Relaxed structures: Pmn21 Cu2CdSiSe4(110) on P42/nmc HfO2(101)

1 cell of Cu2CdSiSe4(110) on 3 of HfO2(101), with [001] along [10-1]; the film is strained by +2.1% and −4.4% in the plane and +1.0% along its normal. The learned potential PET-MAD placed the film on the substrate, for up to three pairs of terminations. DFT then relaxed up to 6 Å on each side of the interface, with the rest of the substrate held and the rest of the film rigid, and the same atoms of each slab alone.

The interface (10 Cd, 20 Cu, 42 Hf, 84 O, 40 Se and 10 Si atoms), relaxed in r2SCAN+rVV10:
206
Lattice="0 6.265 0 -10.6927 0 0 0 0 60.48" pbc="T T F"
O -8.926 5.683 7.09
O -5.362 5.683 7.09
O -1.798 5.683 7.09
O -7.128 2.238 7.293
O -3.564 2.238 7.293
O 0 2.238 7.293
Hf -8.917 1.302 7.924
Hf -5.352 1.302 7.924
Hf -1.788 1.302 7.924
Hf -10.681 4.524 8.021
Hf -7.116 4.524 8.021
Hf -3.552 4.524 8.021
O -8.907 3.644 8.605
O -5.343 3.644 8.605
O -1.778 3.644 8.605
O -7.134 0.114 8.85
O -3.57 0.114 8.85
O -0.006 0.114 8.85
O -8.915 1.509 9.992
O -5.35 1.509 9.992
O -1.786 1.509 9.992
O -10.691 4.261 10.255
O -7.126 4.261 10.255
O -3.562 4.261 10.255
Hf -10.692 0.277 10.894
Hf -7.127 0.277 10.894
Hf -3.563 0.277 10.894
Hf -8.911 3.38 10.85
Hf -5.347 3.38 10.85
Hf -1.783 3.38 10.85
O -8.91 5.679 11.478
O -5.346 5.679 11.478
O -1.782 5.679 11.478
O -7.128 2.149 11.745
O -3.564 2.149 11.745
O 0 2.149 11.745
O -8.911 3.565 12.934
O -5.346 3.565 12.934
O -1.782 3.565 12.934
O -7.128 0.022 13.219
O -3.564 0.022 13.219
O 0 0.022 13.219
Hf -7.128 2.3 13.809
Hf -3.564 2.3 13.809
Hf 0 2.3 13.809
Hf -8.911 5.433 13.809
Hf -5.346 5.433 13.809
Hf -1.782 5.433 13.809
O -8.911 1.446 14.4
O -5.346 1.446 14.4
O -1.782 1.446 14.4
O -7.128 4.168 14.684
O -3.564 4.168 14.684
O 0 4.168 14.684
O -8.911 5.593 15.866
O -5.346 5.593 15.866
O -1.782 5.593 15.866
O -7.128 2.05 16.15
O -3.564 2.05 16.15
O 0 2.05 16.15
Hf -8.911 1.196 16.741
Hf -5.346 1.196 16.741
Hf -1.782 1.196 16.741
Hf -7.128 4.328 16.741
Hf -3.564 4.328 16.741
Hf 0 4.328 16.741
O -8.911 3.474 17.331
O -5.346 3.474 17.331
O -1.782 3.474 17.331
O -7.128 6.196 17.616
O -3.564 6.196 17.616
O 0 6.196 17.616
O -8.911 1.356 18.797
O -5.346 1.356 18.797
O -1.782 1.356 18.797
O -7.128 4.077 19.081
O -3.564 4.077 19.081
O 0 4.077 19.081
Hf -7.128 0.091 19.672
Hf -3.564 0.091 19.672
Hf 0 0.091 19.672
Hf -8.911 3.223 19.672
Hf -5.346 3.223 19.672
Hf -1.782 3.223 19.672
O -8.911 5.502 20.262
O -5.346 5.502 20.262
O -1.782 5.502 20.262
O -7.128 1.959 20.547
O -3.564 1.959 20.547
O 0 1.959 20.547
O -5.37 3.349 21.739
O -8.895 3.373 21.739
O -1.738 3.416 21.724
O -10.651 6.078 21.974
O -3.612 6.089 21.981
O -7.136 6.158 22.092
Hf -3.543 2.114 22.613
Hf -0.075 2.179 22.584
Hf -8.915 5.22 22.635
Hf -5.357 5.206 22.568
Hf -1.782 5.316 22.565
Hf -7.147 2.095 22.68
O -1.786 1.196 22.975
O -9.04 1.324 23.305
O -5.29 1.31 23.33
O -3.524 3.996 23.436
O -10.639 4.047 23.506
O -7.137 3.971 23.51
O -5.299 5.343 24.59
O -1.778 5.445 24.627
O -8.814 5.449 24.705
O -7.196 1.708 24.874
O -3.342 1.96 24.995
O -0.247 2.003 24.988
Hf -9.107 1.137 25.436
Hf -5.366 0.962 25.501
Hf -3.599 4.14 25.469
Hf -10.668 4.224 25.546
Hf -7.091 4.264 25.564
Hf -1.836 0.819 25.785
O -5.364 3.149 26.041
O -8.92 3.244 26.145
O -10.617 6.129 26.363
O -3.624 6.054 26.377
O -1.78 3.704 26.499
O -6.778 5.994 26.501
Se -1.958 0.922 28.578
Cd -2.188 4.514 28.571
Se -4.713 3.877 28.85
Se -8.937 0.896 29.305
Cu -3.969 1.743 29.398
Si -0.275 1.548 30.043
Se -0.199 3.837 30.117
Cu -8.82 5.031 30.16
Se -5.388 0.615 30.836
Si -5.148 4.621 30.936
Cu -7.637 1.342 31.248
Se -7.255 3.762 31.293
Se -1.001 0.771 32.087
Cu -1.308 4.677 32.053
Se -3.597 4.097 32.544
Cd -3.565 1.452 32.563
Se -8.119 0.958 33.596
Cd -8.193 4.612 33.616
Cu -10.391 1.532 33.954
Se -0.005 3.895 33.969
Cu -4.428 4.674 34.705
Se -4.524 0.766 34.975
Si -6.662 1.533 35.286
Se -6.519 3.799 35.434
Se -0.797 0.667 35.879
Si -0.67 4.667 36.023
Se -2.81 3.897 36.333
Cu -2.894 1.545 36.591
Se -7.329 0.779 37.343
Cu -7.609 4.695 37.352
Se -9.906 4.108 37.715
Cd -9.868 1.484 37.774
Se -3.623 0.96 38.803
Cd -3.674 4.594 38.76
Cu -5.918 1.532 39.172
Se -6.225 3.895 39.187
Cu -10.648 4.674 39.923
Se -0.051 0.766 40.193
Si -2.19 1.533 40.504
Se -2.046 3.799 40.651
Se -7.017 0.667 41.097
Si -6.89 4.667 41.241
Se -9.03 3.897 41.551
Cu -9.114 1.545 41.809
Se -2.856 0.779 42.562
Cu -3.136 4.695 42.57
Se -5.434 4.108 42.933
Cd -5.396 1.484 42.992
Se -9.843 0.96 44.021
Cd -9.893 4.594 43.978
Cu -1.445 1.532 44.39
Se -1.752 3.895 44.405
Cu -6.176 4.674 45.141
Se -6.271 0.766 45.411
Si -8.41 1.533 45.722
Se -8.266 3.799 45.87
Se -2.544 0.667 46.315
Si -2.417 4.667 46.459
Se -4.558 3.897 46.769
Cu -4.641 1.545 47.027
Se -9.076 0.779 47.78
Cu -9.356 4.695 47.788
Cd -0.923 1.484 48.21
Se -0.961 4.108 48.151
Se -5.477 0.957 49.194
Cd -5.511 4.583 49.185
Cu -7.733 1.557 49.733
Se -8.066 3.936 49.677
Se -1.91 0.574 50.488
Cu -1.486 4.385 50.472
Si -3.976 1.472 50.865
Se -3.771 3.734 50.993
Cu -0.384 2.015 51.428
Se -9.005 0.748 51.587
Si -8.801 4.732 51.729
Cu -5.356 4.769 52.342
Se -0.16 4.074 52.399
Cd -6.873 1.849 52.584
Se -4.593 0.7 52.904
Se -7.355 4.248 53.432

The strained slab of Pmn21 Cu2CdSiSe4(110) alone (10 Cd, 20 Cu, 40 Se and 10 Si atoms), relaxed in r2SCAN+rVV10:
80
Lattice="0 6.265 0 -10.6927 0 0 0 0 38.4" pbc="T T F"
Se -1.773 1.103 6.638
Se -4.539 3.851 7.153
Cd -2.253 4.986 7.533
Se -8.959 0.925 7.72
Cu -3.776 1.67 7.705
Si -0.333 1.579 8.355
Se -0.114 3.86 8.475
Cu -8.764 5.112 8.658
Se -5.345 0.617 9.058
Si -5.145 4.61 9.205
Cu -7.607 1.264 9.618
Se -7.206 3.714 9.611
Cu -1.344 4.7 10.34
Se -1.062 0.802 10.41
Cd -3.62 1.464 10.881
Se -3.621 4.111 10.861
Se -8.146 0.954 11.928
Cd -8.208 4.601 11.905
Cu -10.419 1.545 12.274
Se -0.034 3.908 12.289
Cu -4.457 4.687 13.025
Se -4.552 0.779 13.296
Si -6.691 1.546 13.606
Se -6.547 3.812 13.754
Se -0.825 0.68 14.199
Si -0.699 4.68 14.344
Se -2.839 3.91 14.653
Cu -2.922 1.558 14.911
Se -7.357 0.792 15.664
Cu -7.637 4.708 15.672
Se -9.935 4.121 16.035
Cd -9.897 1.497 16.094
Se -3.651 0.973 17.123
Cd -3.702 4.607 17.08
Cu -5.947 1.545 17.492
Se -6.253 3.908 17.507
Cu -10.677 4.687 18.243
Se -0.08 0.779 18.514
Si -2.218 1.546 18.824
Se -2.074 3.812 18.972
Se -7.045 0.68 19.417
Si -6.919 4.68 19.561
Se -9.059 3.91 19.871
Cu -9.142 1.558 20.13
Se -2.885 0.792 20.882
Cu -3.165 4.708 20.89
Cd -5.424 1.497 21.312
Se -5.462 4.121 21.253
Se -9.871 0.973 22.341
Cd -9.922 4.607 22.298
Cu -1.474 1.545 22.71
Se -1.781 3.908 22.725
Cu -6.204 4.687 23.461
Se -6.3 0.779 23.732
Si -8.438 1.546 24.042
Se -8.294 3.812 24.19
Se -2.573 0.68 24.635
Si -2.446 4.68 24.78
Se -4.586 3.91 25.089
Cu -4.669 1.558 25.348
Se -9.105 0.792 26.1
Cu -9.385 4.708 26.108
Cd -0.951 1.497 26.53
Se -0.989 4.121 26.471
Se -5.505 0.97 27.514
Cd -5.54 4.596 27.505
Se -8.094 3.949 27.997
Cu -7.762 1.571 28.053
Se -1.939 0.587 28.808
Cu -1.514 4.399 28.793
Si -4.004 1.485 29.185
Se -3.799 3.747 29.313
Cu -0.412 2.028 29.748
Se -9.034 0.761 29.907
Si -8.83 4.745 30.049
Se -0.188 4.087 30.719
Cu -5.385 4.782 30.662
Cd -6.902 1.862 30.904
Se -4.621 0.713 31.224
Se -7.384 4.261 31.752
